Relaxed structures: Fm-3m BaTe(100) on Fm-3m ZrO2(110)

3 cells of BaTe(100) on 4 of ZrO2(110), with [001] along [1-10]; the film is strained by +2.4% and −3.5% in the plane and +0.4% along its normal. The learned potential PET-MAD placed the film on the substrate, for up to three pairs of terminations. DFT then relaxed up to 6 Å on each side of the interface, with the rest of the substrate held and the rest of the film rigid, and the same atoms of each slab alone.

The interface (18 Ba, 88 O, 18 Te and 44 Zr atoms), relaxed in r2SCAN+rVV10:
168
Lattice="-7.1852 0 0 -3.5926 -10.1614 0 0 0 51.84" pbc="T T F"
O -8.981 -8.934 6.627
O -5.389 -8.934 6.627
O -8.982 -6.299 6.627
O -5.39 -6.299 6.627
O -5.389 -3.853 6.627
O -1.796 -3.853 6.627
O -5.389 -1.218 6.627
O -1.797 -1.218 6.627
Zr -7.184 -5.082 6.89
Zr -3.592 -5.082 6.89
Zr -7.184 -0.002 6.89
Zr -3.592 -0.002 6.89
Zr -8.98 -7.622 8.281
Zr -5.387 -7.622 8.281
Zr -5.387 -2.542 8.281
Zr -1.795 -2.542 8.281
O -7.185 -8.889 8.464
O -3.592 -8.889 8.464
O -7.184 -6.365 8.463
O -3.591 -6.365 8.463
O -7.185 -3.808 8.464
O -3.592 -3.808 8.464
O -7.184 -1.285 8.463
O -3.591 -1.285 8.463
O -8.981 -8.89 10.257
O -5.388 -8.89 10.257
O -8.981 -6.342 10.257
O -5.389 -6.342 10.257
Zr -7.185 -5.081 10.331
Zr -3.593 -5.081 10.331
O -5.388 -3.81 10.257
O -1.796 -3.81 10.257
O -5.389 -1.262 10.257
O -1.796 -1.262 10.257
Zr -3.593 0 10.331
Zr 0 0 10.331
O -7.185 -8.891 12.046
O -3.593 -8.891 12.046
Zr -8.982 -7.621 12.046
Zr -5.389 -7.621 12.046
O -7.185 -6.351 12.046
O -3.593 -6.351 12.046
O -7.185 -3.811 12.046
O -3.593 -3.811 12.046
Zr -5.389 -2.54 12.046
Zr -1.796 -2.54 12.046
O -7.185 -1.27 12.046
O -3.593 -1.27 12.046
O -8.982 -8.891 13.842
O -5.389 -8.891 13.842
O -8.982 -6.351 13.842
O -5.389 -6.351 13.842
Zr -7.185 -5.081 13.842
Zr -3.593 -5.081 13.842
O -5.389 -3.811 13.842
O -1.796 -3.811 13.842
O -5.389 -1.27 13.842
O -1.796 -1.27 13.842
Zr -3.593 0 13.842
Zr 0 0 13.842
O -7.185 -8.891 15.639
O -3.593 -8.891 15.639
Zr -8.982 -7.621 15.639
Zr -5.389 -7.621 15.639
O -7.185 -6.351 15.639
O -3.593 -6.351 15.639
O -7.185 -3.811 15.639
O -3.593 -3.811 15.639
Zr -5.389 -2.54 15.639
Zr -1.796 -2.54 15.639
O -7.185 -1.27 15.639
O -3.593 -1.27 15.639
O -8.982 -8.891 17.435
O -5.389 -8.891 17.435
O -8.982 -6.351 17.435
O -5.389 -6.351 17.435
Zr -7.185 -5.081 17.435
Zr -3.593 -5.081 17.435
O -5.389 -3.811 17.435
O -1.796 -3.811 17.435
O -5.389 -1.27 17.435
O -1.796 -1.27 17.435
Zr -3.593 0 17.435
Zr 0 0 17.435
O -7.185 -8.891 19.231
O -3.593 -8.891 19.231
Zr -8.982 -7.621 19.231
Zr -5.389 -7.621 19.231
O -7.185 -6.351 19.231
O -3.593 -6.351 19.231
O -7.185 -3.811 19.231
O -3.593 -3.811 19.231
Zr -5.389 -2.54 19.231
Zr -1.796 -2.54 19.231
O -7.185 -1.27 19.231
O -3.593 -1.27 19.231
O -5.407 -9.066 20.887
O -5.397 -4.007 20.902
O -9.017 -6.468 20.954
Zr -7.181 -5.052 21.005
Zr -3.588 -5.055 21.013
O -5.394 -1.415 21.02
O -1.794 -1.391 21.047
Zr -3.558 -0.057 20.964
Zr -0.031 -0.046 20.964
O -8.947 -9.012 21.119
O -1.786 -3.923 21.069
O -5.34 -6.495 21.179
O -3.728 -8.796 22.74
Zr -8.95 -7.679 22.757
O -7.088 -3.674 22.844
O -3.693 -3.72 22.819
O -7.136 -1.164 22.849
O -7.01 -8.764 22.882
O -7.399 -6.224 22.87
O -3.654 -1.131 22.858
Zr -5.358 -7.496 23.015
O -3.329 -6.269 23.01
Zr -1.837 -2.45 22.969
Zr -5.354 -2.442 23.14
Zr -3.584 -10.034 24.398
O -9.035 -8.815 24.437
Zr -7.142 -9.992 24.523
O -5.423 -6.154 24.453
Zr -7.195 -4.956 24.481
O -1.848 -3.745 24.499
O -1.843 -1.097 24.538
Zr -3.503 -5.024 24.597
O -5.351 -1.124 24.783
O -5.242 -8.838 24.935
O -5.308 -3.721 24.853
O -8.779 -5.991 25.292
Ba -4.904 -2.456 27.25
Te -8.169 -9.3 27.582
Te -4.616 -5.786 27.625
Te -1.093 -2.457 27.636
Ba -4.795 -9.167 27.778
Ba -8.397 -5.912 27.851
Te -4.688 -2.461 31.118
Ba -1.09 -2.465 31.14
Ba -8.256 -9.284 31.195
Te -4.664 -9.208 31.2
Ba -4.671 -5.802 31.206
Te -8.262 -5.88 31.271
Te -8.265 -9.239 34.702
Ba -4.672 -9.239 34.702
Ba -8.265 -5.852 34.702
Te -4.672 -5.852 34.702
Ba -4.672 -2.465 34.702
Te -1.079 -2.465 34.702
Ba -8.265 -9.239 38.227
Te -4.672 -9.239 38.227
Te -8.265 -5.852 38.227
Ba -4.672 -5.852 38.227
Te -4.672 -2.465 38.227
Ba -1.079 -2.465 38.227
Te -8.264 -9.234 41.729
Te -4.671 -5.847 41.729
Te -1.078 -2.46 41.729
Ba -4.666 -9.237 41.755
Ba -8.259 -5.85 41.755
Ba -4.666 -2.463 41.755
Ba -8.26 -9.236 45.158
Te -4.665 -9.234 45.245
Te -8.258 -5.847 45.245
Ba -4.667 -5.849 45.158
Te -4.665 -2.46 45.245
Ba -1.075 -2.462 45.158

The strained slab of Fm-3m BaTe(100) alone (18 Ba and 18 Te atoms), relaxed in r2SCAN+rVV10:
36
Lattice="-7.1852 0 0 -3.5926 -10.1614 0 0 0 30.72" pbc="T T F"
Te -8.275 -9.245 6.58
Te -4.682 -5.858 6.58
Te -1.089 -2.471 6.58
Ba -4.684 -9.247 6.667
Ba -8.276 -5.86 6.667
Ba -4.684 -2.473 6.667
Ba -8.278 -9.249 10.069
Te -4.684 -9.246 10.096
Te -8.277 -5.859 10.096
Ba -4.686 -5.861 10.069
Te -4.684 -2.472 10.096
Ba -1.093 -2.474 10.069
Te -8.279 -9.25 13.597
Ba -4.686 -9.25 13.597
Ba -8.279 -5.863 13.597
Te -4.686 -5.863 13.597
Ba -4.686 -2.476 13.597
Te -1.094 -2.476 13.597
Ba -8.279 -9.25 17.122
Te -4.686 -9.25 17.122
Te -8.279 -5.863 17.122
Ba -4.686 -5.863 17.122
Te -4.686 -2.476 17.122
Ba -1.094 -2.476 17.122
Te -8.278 -9.245 20.624
Ba -4.68 -9.248 20.65
Ba -8.273 -5.86 20.65
Te -4.685 -5.858 20.624
Ba -4.68 -2.473 20.65
Te -1.093 -2.47 20.624
Ba -8.274 -9.247 24.053
Te -4.679 -9.245 24.14
Te -8.272 -5.858 24.14
Ba -4.681 -5.86 24.053
Te -4.679 -2.47 24.14
Ba -1.089 -2.473 24.053
